Relaxed structures from a DFT study of CH3CH(CH3)NC(CH3)NC(CH2)CH2 adsorbed on Cu(111)

They can include metastable forms and reference structures, such as a clean host or a free molecule. Learned potentials proposed many of the starting structures, and made any amorphous part.

A slab (C8Cu100H14N2), relaxed in rev-vdW-DF2 with the first 50 atoms held:
124
Lattice="12.7551 0 0 -6.3776 11.0463 0 0 0 25" pbc="T T F"
Cu 1.275 0.736 6
Cu 3.826 0.736 6
Cu 6.378 0.736 6
Cu 8.929 0.736 6
Cu 11.48 0.736 6
Cu 0 2.946 6
Cu 2.551 2.946 6
Cu 5.102 2.946 6
Cu 7.653 2.946 6
Cu 10.204 2.946 6
Cu -1.276 5.155 6
Cu 1.275 5.155 6
Cu 3.826 5.155 6
Cu 6.378 5.155 6
Cu 8.929 5.155 6
Cu -2.551 7.364 6
Cu 0 7.364 6
Cu 2.551 7.364 6
Cu 5.102 7.364 6
Cu 7.653 7.364 6
Cu -3.827 9.573 6
Cu -1.276 9.573 6
Cu 1.275 9.573 6
Cu 3.826 9.573 6
Cu 6.378 9.573 6
Cu 0 0 8.083
Cu 2.551 0 8.083
Cu 5.102 0 8.083
Cu 7.653 0 8.083
Cu 10.204 0 8.083
Cu -1.276 2.209 8.083
Cu 1.276 2.209 8.083
Cu 3.826 2.209 8.083
Cu 6.378 2.209 8.083
Cu 8.929 2.209 8.083
Cu -2.551 4.418 8.083
Cu 0 4.418 8.083
Cu 2.551 4.418 8.083
Cu 5.102 4.418 8.083
Cu 7.653 4.418 8.083
Cu -3.827 6.628 8.083
Cu -1.276 6.628 8.083
Cu 1.275 6.628 8.083
Cu 3.826 6.628 8.083
Cu 6.378 6.628 8.083
Cu -5.102 8.837 8.083
Cu -2.551 8.837 8.083
Cu 0 8.837 8.083
Cu 2.551 8.837 8.083
Cu 5.102 8.837 8.083
Cu -0.019 1.471 10.142
Cu 2.533 1.484 10.128
Cu 5.098 1.474 10.149
Cu -1.286 3.68 10.143
Cu 1.257 3.685 10.147
Cu 3.808 3.682 10.136
Cu 6.37 3.679 10.136
Cu 8.924 3.681 10.146
Cu -2.549 5.897 10.143
Cu -0.009 5.892 10.137
Cu 2.542 5.893 10.136
Cu 5.091 5.889 10.137
Cu 7.654 5.89 10.144
Cu -3.818 8.106 10.147
Cu 6.381 8.099 10.143
Cu -5.098 10.319 10.136
Cu 7.647 1.451 10.176
Cu 10.174 1.46 10.18
Cu -1.275 8.129 10.172
Cu 1.272 8.117 10.151
Cu 3.825 8.129 10.198
Cu -2.526 10.31 10.169
Cu 0.004 10.33 10.208
Cu 2.571 10.306 10.179
Cu 5.078 10.296 10.199
Cu 1.25 0.75 12.2
Cu 3.733 0.77 12.169
Cu 11.487 0.756 12.206
Cu 6.264 0.881 12.249
Cu 10.192 2.944 12.213
Cu -0.02 2.953 12.217
Cu 2.514 2.963 12.215
Cu 5.045 3.016 12.192
Cu 7.653 2.987 12.183
Cu 1.256 5.146 12.215
Cu -1.286 5.15 12.209
Cu 3.809 5.157 12.203
Cu 6.385 5.16 12.199
Cu 8.934 5.157 12.212
Cu 0.001 7.333 12.186
Cu 2.556 7.307 12.196
Cu 5.142 7.324 12.182
Cu -2.553 7.355 12.206
Cu 7.677 7.355 12.205
Cu 1.349 9.494 12.187
Cu -3.82 9.571 12.2
Cu 6.434 9.564 12.178
Cu 8.935 0.716 12.276
Cu -1.278 9.584 12.339
Cu 3.939 9.514 12.45
N 1.648 10.606 13.876
C 0.326 11.042 14.22
C 6.476 1.378 14.342
C -0.712 10.038 14.311
H 5.323 7.389 14.44
H 6.448 9.71 14.431
H 7.338 2.032 14.5
N 3.647 9.624 14.462
H -0.364 9.05 14.635
H 5.517 1.731 14.726
C 2.503 10.148 14.841
H -1.636 10.363 14.802
H 3.877 7.112 15.445
C 4.828 7.662 15.393
C 5.923 9.942 15.379
H 5.756 11.029 15.41
C 4.61 9.17 15.478
H 5.485 7.32 16.208
H 6.599 9.659 16.201
C 2.099 10.299 16.289
H 1.106 10.752 16.376
H 4.196 9.376 16.477
H 2.078 9.322 16.795
H 2.813 10.94 16.826

A slab (C8Cu100H14N2), relaxed in rev-vdW-DF2 with the first 50 atoms held:
124
Lattice="12.7551 0 0 -6.3776 11.0463 0 0 0 25" pbc="T T F"
Cu 1.275 0.736 6
Cu 3.826 0.736 6
Cu 6.378 0.736 6
Cu 8.929 0.736 6
Cu 11.48 0.736 6
Cu 0 2.946 6
Cu 2.551 2.946 6
Cu 5.102 2.946 6
Cu 7.653 2.946 6
Cu 10.204 2.946 6
Cu -1.276 5.155 6
Cu 1.275 5.155 6
Cu 3.826 5.155 6
Cu 6.378 5.155 6
Cu 8.929 5.155 6
Cu -2.551 7.364 6
Cu 0 7.364 6
Cu 2.551 7.364 6
Cu 5.102 7.364 6
Cu 7.653 7.364 6
Cu -3.827 9.573 6
Cu -1.276 9.573 6
Cu 1.275 9.573 6
Cu 3.826 9.573 6
Cu 6.378 9.573 6
Cu 0 0 8.083
Cu 2.551 0 8.083
Cu 5.102 0 8.083
Cu 7.653 0 8.083
Cu 10.204 0 8.083
Cu -1.276 2.209 8.083
Cu 1.276 2.209 8.083
Cu 3.826 2.209 8.083
Cu 6.378 2.209 8.083
Cu 8.929 2.209 8.083
Cu -2.551 4.418 8.083
Cu 0 4.418 8.083
Cu 2.551 4.418 8.083
Cu 5.102 4.418 8.083
Cu 7.653 4.418 8.083
Cu -3.827 6.628 8.083
Cu -1.276 6.628 8.083
Cu 1.275 6.628 8.083
Cu 3.826 6.628 8.083
Cu 6.378 6.628 8.083
Cu -5.102 8.837 8.083
Cu -2.551 8.837 8.083
Cu 0 8.837 8.083
Cu 2.551 8.837 8.083
Cu 5.102 8.837 8.083
Cu 2.548 1.479 10.144
Cu 5.102 1.475 10.142
Cu 7.652 1.476 10.143
Cu 10.2 1.477 10.135
Cu 3.82 3.69 10.143
Cu 6.376 3.687 10.142
Cu 2.546 5.894 10.141
Cu 5.102 5.899 10.142
Cu 1.274 8.105 10.136
Cu 3.822 8.108 10.146
Cu 6.369 8.103 10.132
Cu -5.113 10.312 10.136
Cu -2.552 10.308 10.143
Cu -0.002 10.306 10.141
Cu 2.55 10.311 10.143
Cu 5.098 10.319 10.141
Cu -0.009 1.513 10.204
Cu -1.264 3.684 10.183
Cu 1.244 3.671 10.204
Cu 8.931 3.708 10.165
Cu -2.563 5.885 10.232
Cu -0.016 5.888 10.154
Cu 7.667 5.887 10.174
Cu -3.819 8.089 10.156
Cu -1.297 8.089 10.162
Cu 1.291 0.722 12.178
Cu 3.835 0.739 12.204
Cu 6.375 0.738 12.211
Cu 8.914 0.726 12.209
Cu 11.454 0.717 12.199
Cu 2.582 2.942 12.198
Cu 5.098 2.943 12.207
Cu 7.621 2.919 12.195
Cu 10.187 2.897 12.157
Cu -1.178 5.135 12.211
Cu 1.333 5.176 12.201
Cu 3.83 5.165 12.208
Cu 6.325 5.159 12.202
Cu 0.031 7.393 12.176
Cu 2.556 7.381 12.212
Cu 5.084 7.376 12.215
Cu 7.598 7.404 12.173
Cu -3.839 9.6 12.187
Cu -1.266 9.605 12.196
Cu 1.276 9.583 12.209
Cu 3.815 9.576 12.216
Cu 6.355 9.581 12.195
Cu 8.816 5.12 12.33
Cu -2.569 7.437 12.296
Cu 0.043 2.908 12.508
N -1.606 4.915 14.09
H 1.245 0.678 14.33
C -2.789 5.637 14.345
C -2.691 7.075 14.326
N -0.187 3.141 14.507
C 8.745 4.936 14.463
H 2.561 2.869 14.592
H 8.784 3.865 14.679
H -1.734 7.472 14.684
H -3.565 7.61 14.713
H 7.865 5.467 14.834
C -1.065 4.035 14.948
H 12.408 0.502 15.123
C 0.664 0.917 15.245
C 0.631 2.419 15.497
C 2.04 3.013 15.559
H 2.011 4.093 15.762
H 1.165 0.4 16.077
H 2.641 2.518 16.338
C -1.43 4.17 16.413
H 0.178 2.548 16.492
H -2.215 4.922 16.544
H -1.788 3.217 16.83
H -0.555 4.488 16.999

A slab (C8Cu100H14N2), relaxed in rev-vdW-DF2 with the first 50 atoms held:
124
Lattice="12.7551 0 0 -6.3776 11.0463 0 0 0 25" pbc="T T F"
Cu 1.275 0.736 6
Cu 3.826 0.736 6
Cu 6.378 0.736 6
Cu 8.929 0.736 6
Cu 11.48 0.736 6
Cu 0 2.946 6
Cu 2.551 2.946 6
Cu 5.102 2.946 6
Cu 7.653 2.946 6
Cu 10.204 2.946 6
Cu -1.276 5.155 6
Cu 1.275 5.155 6
Cu 3.826 5.155 6
Cu 6.378 5.155 6
Cu 8.929 5.155 6
Cu -2.551 7.364 6
Cu 0 7.364 6
Cu 2.551 7.364 6
Cu 5.102 7.364 6
Cu 7.653 7.364 6
Cu -3.827 9.573 6
Cu -1.276 9.573 6
Cu 1.275 9.573 6
Cu 3.826 9.573 6
Cu 6.378 9.573 6
Cu 0 0 8.083
Cu 2.551 0 8.083
Cu 5.102 0 8.083
Cu 7.653 0 8.083
Cu 10.204 0 8.083
Cu -1.276 2.209 8.083
Cu 1.276 2.209 8.083
Cu 3.826 2.209 8.083
Cu 6.378 2.209 8.083
Cu 8.929 2.209 8.083
Cu -2.551 4.418 8.083
Cu 0 4.418 8.083
Cu 2.551 4.418 8.083
Cu 5.102 4.418 8.083
Cu 7.653 4.418 8.083
Cu -3.827 6.628 8.083
Cu -1.276 6.628 8.083
Cu 1.275 6.628 8.083
Cu 3.826 6.628 8.083
Cu 6.378 6.628 8.083
Cu -5.102 8.837 8.083
Cu -2.551 8.837 8.083
Cu 0 8.837 8.083
Cu 2.551 8.837 8.083
Cu 5.102 8.837 8.083
Cu -0.005 1.481 10.136
Cu 2.539 1.488 10.147
Cu 5.084 1.483 10.128
Cu -1.279 3.678 10.143
Cu 1.273 3.692 10.143
Cu 3.819 3.7 10.142
Cu 6.372 3.675 10.137
Cu 8.929 3.673 10.147
Cu -2.549 5.891 10.143
Cu -0.001 5.896 10.146
Cu 7.657 5.89 10.143
Cu -3.829 8.111 10.137
Cu -1.276 8.109 10.136
Cu -5.108 10.317 10.135
Cu -2.56 10.326 10.136
Cu -0.003 10.313 10.149
Cu 7.665 1.451 10.168
Cu 10.18 1.458 10.172
Cu 2.548 5.924 10.18
Cu 5.103 5.919 10.199
Cu 1.292 8.117 10.177
Cu 3.84 8.085 10.179
Cu 6.352 8.087 10.198
Cu 2.536 10.296 10.207
Cu 5.086 10.305 10.15
Cu 1.274 0.758 12.215
Cu 3.794 0.76 12.215
Cu 6.302 0.801 12.169
Cu 11.507 0.752 12.185
Cu 7.66 2.942 12.198
Cu -0.001 2.958 12.209
Cu 2.535 2.96 12.217
Cu 5.077 2.962 12.201
Cu 10.211 2.952 12.206
Cu 3.814 5.138 12.207
Cu 6.416 5.112 12.178
Cu 8.95 5.14 12.205
Cu -1.274 5.15 12.212
Cu 1.271 5.167 12.213
Cu -0.036 7.343 12.183
Cu -2.552 7.356 12.201
Cu 7.709 7.353 12.182
Cu 3.932 9.55 12.185
Cu -3.837 9.588 12.202
Cu -1.365 9.588 12.192
Cu 1.094 9.6 12.25
Cu 6.43 9.598 12.195
Cu 8.919 0.734 12.338
Cu 2.573 7.369 12.278
Cu 5.21 7.297 12.449
N 3.118 8.732 13.876
C 2.081 9.662 14.219
C 8.809 0.016 14.308
C 0.77 9.168 14.345
H 6.548 5.159 14.382
H 7.743 7.437 14.507
N 4.966 7.489 14.46
H 0.634 8.095 14.503
H 9.839 0.209 14.632
H -0.014 9.824 14.727
H 8.067 0.655 14.8
C 3.95 8.23 14.839
H 5.024 4.91 15.277
C 6.004 5.407 15.315
C 5.862 6.917 15.478
C 7.219 7.62 15.464
H 7.111 8.709 15.579
H 6.589 4.985 16.147
H 7.863 7.237 16.271
C 3.638 8.531 16.287
H 2.768 9.189 16.375
H 5.42 7.081 16.473
H 3.419 7.603 16.836
H 4.492 9.019 16.78

A slab (C8Cu100H14N2), relaxed in rev-vdW-DF2 with the first 50 atoms held:
124
Lattice="12.7551 0 0 -6.3776 11.0463 0 0 0 25" pbc="T T F"
Cu 1.275 0.736 6
Cu 3.826 0.736 6
Cu 6.378 0.736 6
Cu 8.929 0.736 6
Cu 11.48 0.736 6
Cu 0 2.946 6
Cu 2.551 2.946 6
Cu 5.102 2.946 6
Cu 7.653 2.946 6
Cu 10.204 2.946 6
Cu -1.276 5.155 6
Cu 1.275 5.155 6
Cu 3.826 5.155 6
Cu 6.378 5.155 6
Cu 8.929 5.155 6
Cu -2.551 7.364 6
Cu 0 7.364 6
Cu 2.551 7.364 6
Cu 5.102 7.364 6
Cu 7.653 7.364 6
Cu -3.827 9.573 6
Cu -1.276 9.573 6
Cu 1.275 9.573 6
Cu 3.826 9.573 6
Cu 6.378 9.573 6
Cu 0 0 8.083
Cu 2.551 0 8.083
Cu 5.102 0 8.083
Cu 7.653 0 8.083
Cu 10.204 0 8.083
Cu -1.276 2.209 8.083
Cu 1.276 2.209 8.083
Cu 3.826 2.209 8.083
Cu 6.378 2.209 8.083
Cu 8.929 2.209 8.083
Cu -2.551 4.418 8.083
Cu 0 4.418 8.083
Cu 2.551 4.418 8.083
Cu 5.102 4.418 8.083
Cu 7.653 4.418 8.083
Cu -3.827 6.628 8.083
Cu -1.276 6.628 8.083
Cu 1.275 6.628 8.083
Cu 3.826 6.628 8.083
Cu 6.378 6.628 8.083
Cu -5.102 8.837 8.083
Cu -2.551 8.837 8.083
Cu 0 8.837 8.083
Cu 2.551 8.837 8.083
Cu 5.102 8.837 8.083
Cu 2.537 1.466 10.139
Cu 7.64 1.478 10.146
Cu 10.189 1.48 10.133
Cu 1.263 3.678 10.143
Cu 8.923 3.693 10.142
Cu -2.55 5.891 10.149
Cu -0.009 5.895 10.141
Cu 7.658 5.898 10.136
Cu -3.83 8.108 10.146
Cu -1.285 8.1 10.149
Cu 1.268 8.096 10.148
Cu 3.821 8.095 10.143
Cu 6.381 8.098 10.136
Cu -2.555 10.307 10.139
Cu -0.012 10.313 10.149
Cu 2.54 10.308 10.147
Cu 5.097 10.303 10.132
Cu 0.004 1.478 10.187
Cu 5.089 1.5 10.168
Cu -1.254 3.666 10.191
Cu 3.846 3.698 10.197
Cu 6.361 3.682 10.172
Cu 2.563 5.878 10.163
Cu 5.088 5.886 10.168
Cu -5.108 10.348 10.194
Cu 11.383 0.693 12.139
Cu 2.518 2.922 12.091
Cu 3.816 0.691 12.165
Cu 6.379 0.71 12.207
Cu 8.893 0.729 12.214
Cu 7.684 2.948 12.209
Cu 10.18 2.946 12.205
Cu -1.288 5.152 12.229
Cu 1.23 5.178 12.166
Cu 6.42 5.192 12.176
Cu 8.934 5.165 12.217
Cu -2.561 7.366 12.216
Cu -0.022 7.367 12.215
Cu 2.522 7.393 12.204
Cu 5.111 7.402 12.199
Cu 7.657 7.378 12.211
Cu -3.842 9.573 12.22
Cu -1.292 9.564 12.217
Cu 1.253 9.569 12.217
Cu 3.795 9.559 12.208
Cu 6.355 9.559 12.193
Cu -0.044 2.918 12.348
Cu 5.191 2.918 12.33
Cu 3.835 5.26 12.324
Cu 1.209 0.722 12.372
N 2.656 2.935 14.001
H 11.653 0.8 14.162
N 0.704 1.77 14.173
C 3.818 3.648 14.374
C 3.728 5.07 14.424
C 5.029 2.913 14.454
H 4.95 1.849 14.693
H 2.749 5.486 14.68
C 1.721 2.422 14.782
H 4.582 5.609 14.844
H 5.908 3.423 14.853
C -0.393 1.144 14.954
H -5.828 10.235 14.983
H -1.441 3.025 15.241
C 6.397 10.906 15.677
C -1.216 2.108 15.809
H 5.498 10.382 16.036
H 10.582 1.631 16.069
C 1.84 2.65 16.268
H 0.672 0.038 16.544
H 2.893 2.803 16.535
H 1.289 3.562 16.544
H -0.721 2.389 16.748
H 1.441 1.821 16.857
